Relaxed point defects in Y6MoO12 (R-3)

Each is one defect in a periodic cell, named by the atoms that it adds and removes. Nearby atoms may have rearranged, and its site needn't be the most stable one. Unless it was free, the lattice is the bulk crystal's, which may come from another functional.

Zr in place of one Mo atom (Mo7O96Y48Zr, charge -2), relaxed in r2SCAN:
152
Lattice="9.7502 -5.6293 -6.2171 -9.7502 -5.6293 -6.2171 0 11.2585 -6.2171" pbc="T T T"
Y 0.842 -2.155 -15.378
Y -2.287 0.348 -15.378
Y 1.444 1.807 -15.378
O -1.24 -1.624 -14.922
O 2.026 -0.261 -14.924
O -0.788 1.887 -14.923
O 1.079 -4.382 -14.514
O -4.334 1.256 -14.515
O 3.254 3.126 -14.515
O -3.279 -3.138 -13.476
O 4.356 -1.27 -13.477
O -1.075 4.408 -13.478
O 0.776 -1.879 -13.052
O -2.015 0.267 -13.052
O 1.239 1.61 -13.052
Y -1.443 -1.795 -12.661
Y 2.276 -0.353 -12.662
Y -0.833 2.148 -12.662
Y 0.808 -7.826 -12.237
Y -2.281 -5.283 -12.216
Y 1.441 -3.834 -12.236
Y -4.042 0.668 -12.237
Y 5.716 0.667 -12.216
Y -7.184 3.214 -12.237
Y 2.599 3.166 -12.237
Y -3.438 4.617 -12.215
Y 6.374 4.614 -12.236
O -1.258 -7.223 -11.789
O 2.025 -5.887 -11.813
O -0.783 -3.74 -11.811
O -6.112 1.191 -11.812
O 3.631 1.193 -11.812
O -2.849 2.549 -11.813
O 6.885 2.523 -11.788
O -5.629 4.703 -11.788
O 4.086 4.698 -11.813
O 1.238 -9.915 -11.377
O -4.354 -4.352 -11.383
O 3.274 -2.498 -11.39
O -3.802 -1.586 -11.39
O 5.945 -1.594 -11.384
O -9.207 3.887 -11.376
O 0.527 4.086 -11.39
O -1.593 5.944 -11.384
O 7.969 6.031 -11.375
O -3.297 -8.705 -10.37
O 4.345 -6.908 -10.39
O -1.076 -1.221 -10.372
O -8.155 -0.308 -10.39
O 1.596 -0.321 -10.372
O -0.52 1.543 -10.372
O 9.188 1.498 -10.37
O -5.89 7.209 -10.371
O 3.811 7.217 -10.391
O 1.237 -4.005 -9.955
O -4.086 0.93 -9.956
O 2.85 3.074 -9.955
O 0.752 -7.482 -9.928
O -2.028 -5.346 -9.934
O 5.644 0.917 -9.935
O -6.856 3.09 -9.928
O -3.617 4.428 -9.934
O 6.104 4.39 -9.928
Y 2.274 -5.99 -9.555
Y -6.324 1.026 -9.556
Y 4.051 4.965 -9.555
Y -1.454 -7.416 -9.535
Y -0.835 -3.475 -9.537
Y 3.428 1.015 -9.538
Y 7.151 2.448 -9.534
Y -2.592 2.461 -9.538
Y -5.697 4.969 -9.534
Mo 0 0 -9.326
Y -4.052 -4.964 -9.096
Y 5.696 -4.968 -9.118
Y 2.592 -2.46 -9.114
Y -7.151 -2.447 -9.118
Y -3.428 -1.015 -9.114
Y 6.324 -1.025 -9.096
Y 0.835 3.476 -9.114
Y -2.274 5.991 -9.097
Y 1.454 7.417 -9.118
O -6.104 -4.39 -8.724
O 3.616 -4.427 -8.718
O -2.85 -3.073 -8.697
O 6.855 -3.089 -8.724
O -5.644 -0.916 -8.717
O 4.086 -0.929 -8.696
O -1.238 4.005 -8.696
O 2.027 5.347 -8.718
O -0.752 7.483 -8.724
O -3.811 -7.217 -8.261
O 5.89 -7.208 -8.281
O -9.189 -1.498 -8.282
O 0.519 -1.542 -8.28
O -1.597 0.322 -8.28
O 8.155 0.309 -8.262
O 1.075 1.222 -8.28
O -4.346 6.908 -8.262
O 3.297 8.705 -8.282
O -7.969 -6.031 -7.276
O 1.593 -5.944 -7.268
O -0.528 -4.085 -7.262
O 9.207 -3.886 -7.276
O -5.945 1.595 -7.268
O 3.801 1.587 -7.262
O -3.274 2.499 -7.262
O 4.354 4.352 -7.268
O -1.238 9.916 -7.276
O 5.628 -4.702 -6.864
O -6.886 -2.522 -6.864
O 1.258 7.224 -6.864
O -4.087 -4.698 -6.839
O 2.848 -2.548 -6.839
O -3.631 -1.192 -6.84
O 6.111 -1.19 -6.84
O 0.783 3.741 -6.841
O -2.025 5.888 -6.839
Y -6.375 -4.613 -6.415
Y 3.437 -4.616 -6.436
Y -2.599 -3.165 -6.416
Y 7.183 -3.213 -6.415
Y -5.717 -0.666 -6.436
Y 4.041 -0.667 -6.415
Y -1.442 3.835 -6.416
Y 2.281 5.284 -6.436
Y -0.809 7.827 -6.415
Mo 0 -5.629 -6.217
Mo -4.875 2.815 -6.217
Mo 4.875 2.815 -6.217
Y 0.832 -2.147 -5.99
Y -2.276 0.354 -5.99
Y 1.443 1.796 -5.99
O -1.239 -1.609 -5.6
O 2.014 -0.266 -5.6
O -0.777 1.88 -5.599
O 1.076 -4.407 -5.174
O -4.357 1.271 -5.174
O 3.278 3.139 -5.175
O -3.255 -3.125 -4.137
O 4.334 -1.255 -4.137
O -1.079 4.383 -4.137
O 0.787 -1.886 -3.729
O -2.026 0.262 -3.728
O 1.24 1.625 -3.729
Y -1.444 -1.806 -3.274
Y 2.287 -0.347 -3.274
Y -0.842 2.155 -3.274
Mo -4.875 -2.814 -3.109
Mo 4.875 -2.814 -3.109
Mo 0 5.63 -3.109
Zr -0.001 0 0

Zr in place of one Mo atom (Mo7O96Y48Zr), relaxed in r2SCAN:
152
Lattice="9.7502 -5.6293 -6.2171 -9.7502 -5.6293 -6.2171 0 11.2585 -6.2171" pbc="T T T"
Zr 0.128 -0.034 -18.414
Mo -4.881 2.82 -15.535
Y 0.834 -2.221 -15.337
Y -2.278 0.345 -15.346
Y 1.472 1.846 -15.341
O 1.981 -0.261 -14.983
O -1.234 -1.632 -14.929
O -0.77 1.89 -14.928
O 1.064 -4.49 -14.458
O -4.337 1.273 -14.504
O 3.294 3.164 -14.498
O -3.258 -3.171 -13.488
O 4.346 -1.248 -13.488
O -1.077 4.42 -13.474
O 0.792 -1.893 -13.075
O 1.259 1.633 -13.073
O -1.995 0.263 -13.047
Y -1.443 -1.81 -12.656
Y 2.273 -0.339 -12.68
Y -0.821 2.152 -12.655
Mo 4.87 -2.803 -12.441
Y -2.275 -5.306 -12.229
Y 1.47 -3.804 -12.209
Y -4.024 0.666 -12.236
Y 5.705 0.667 -12.238
Y -7.139 3.171 -12.246
Y 2.602 3.186 -12.226
Y -3.424 4.622 -12.21
Y 6.297 4.649 -12.193
Y 0.925 -7.626 -12.148
O -1.215 -7.325 -11.838
O 2.109 -5.835 -11.758
O -0.764 -3.769 -11.827
O -6.101 1.166 -11.807
O 3.635 1.205 -11.825
O -2.842 2.553 -11.816
O 6.963 2.582 -11.848
O -5.625 4.705 -11.784
O 4.086 4.721 -11.796
O 1.176 -9.778 -11.419
O -4.349 -4.368 -11.401
O 3.284 -2.475 -11.394
O -3.775 -1.597 -11.417
O 5.951 -1.6 -11.396
O -9.295 3.774 -11.419
O 0.529 4.088 -11.401
O -1.58 5.974 -11.37
O 8.009 6.013 -11.341
O -3.319 -8.701 -10.389
O 4.39 -6.879 -10.362
O -1.046 -1.243 -10.392
O 1.608 -0.319 -10.399
O -0.5 1.552 -10.385
O -5.915 7.229 -10.352
O 3.804 7.228 -10.379
O -8.146 -0.384 -10.327
O 9.185 1.441 -10.295
O -2.029 -5.381 -9.972
O -4.074 0.927 -9.964
O 5.667 0.922 -9.977
O 2.86 3.083 -9.955
O 0.773 -7.422 -9.887
O 1.255 -3.986 -9.944
O -6.887 3.073 -9.944
O 6.095 4.397 -9.921
O -3.61 4.457 -9.933
Y -0.828 -3.497 -9.555
Y -6.298 1.008 -9.556
Y 3.43 1.023 -9.552
Y -1.45 -7.434 -9.54
Y 2.318 -5.943 -9.493
Y -2.585 2.469 -9.549
Y 7.141 2.466 -9.54
Y -5.702 4.964 -9.539
Y 4.032 4.979 -9.536
Mo 0.013 -0.002 -9.348
Y -3.417 -1.037 -9.157
Y -4.059 -4.985 -9.122
Y 5.711 -4.969 -9.121
Y -7.157 -2.454 -9.116
Y 2.597 -2.431 -9.113
Y 6.312 -1.036 -9.104
Y 0.839 3.47 -9.131
Y -2.272 6.027 -9.111
Y 1.425 7.431 -9.095
O -6.115 -4.399 -8.713
O 3.647 -4.384 -8.709
O -2.846 -3.099 -8.73
O 6.904 -3.088 -8.713
O -5.631 -0.927 -8.726
O 4.102 -0.909 -8.696
O -1.227 4.036 -8.723
O 2.012 5.356 -8.719
O -0.825 7.642 -8.575
O -3.812 -7.227 -8.258
O 5.98 -7.225 -8.275
O 0.531 -1.522 -8.281
O -1.6 0.325 -8.334
O 1.092 1.215 -8.298
O -4.323 6.92 -8.273
O 3.261 8.71 -8.287
O -9.291 -1.685 -8.249
O 8.156 0.211 -8.241
O -0.515 -4.096 -7.283
O -5.956 1.623 -7.293
O 3.8 1.592 -7.27
O -3.269 2.494 -7.278
O 4.367 4.338 -7.281
O -7.96 -6.028 -7.182
O 1.617 -5.925 -7.243
O -4.08 -4.707 -6.857
O 5.604 -4.695 -6.855
O -6.862 -2.483 -6.853
O -3.619 -1.214 -6.882
O 0.791 3.732 -6.855
O 2.853 -2.528 -6.839
O 6.106 -1.225 -6.819
O -2.031 5.85 -6.829
O 1.282 7.169 -6.841
Y -2.587 -3.18 -6.461
Y -1.439 3.802 -6.466
Y -6.317 -4.584 -6.422
Y 3.411 -4.588 -6.415
Y 7.11 -3.213 -6.407
Y 4.042 -0.655 -6.404
Y -5.663 -0.629 -6.448
Y 2.317 5.234 -6.428
Y -0.771 7.589 -6.304
Mo 0 -5.623 -6.217
Mo 4.887 2.801 -6.227
Y -2.3 0.366 -6.095
Y 0.843 -2.136 -6.003
Y 1.477 1.784 -6.021
O -0.755 1.854 -5.663
O -1.238 -1.613 -5.643
O 2.024 -0.267 -5.579
O 1.06 -4.39 -5.158
O -4.392 1.27 -5.213
O 3.299 3.132 -5.181
O -3.26 -3.128 -4.173
O -1.05 4.363 -4.188
O 4.33 -1.236 -4.115
O -2.106 0.281 -3.891
O 0.76 -1.882 -3.736
O 1.233 1.615 -3.739
Y -1.47 -1.755 -3.412
Y -0.866 2.116 -3.448
Y 2.267 -0.358 -3.25
Mo -4.852 -2.797 -3.111
Mo -0.004 5.537 -3.06
O -1.263 -0.516 -1.378
O -0.867 0.938 -1.404
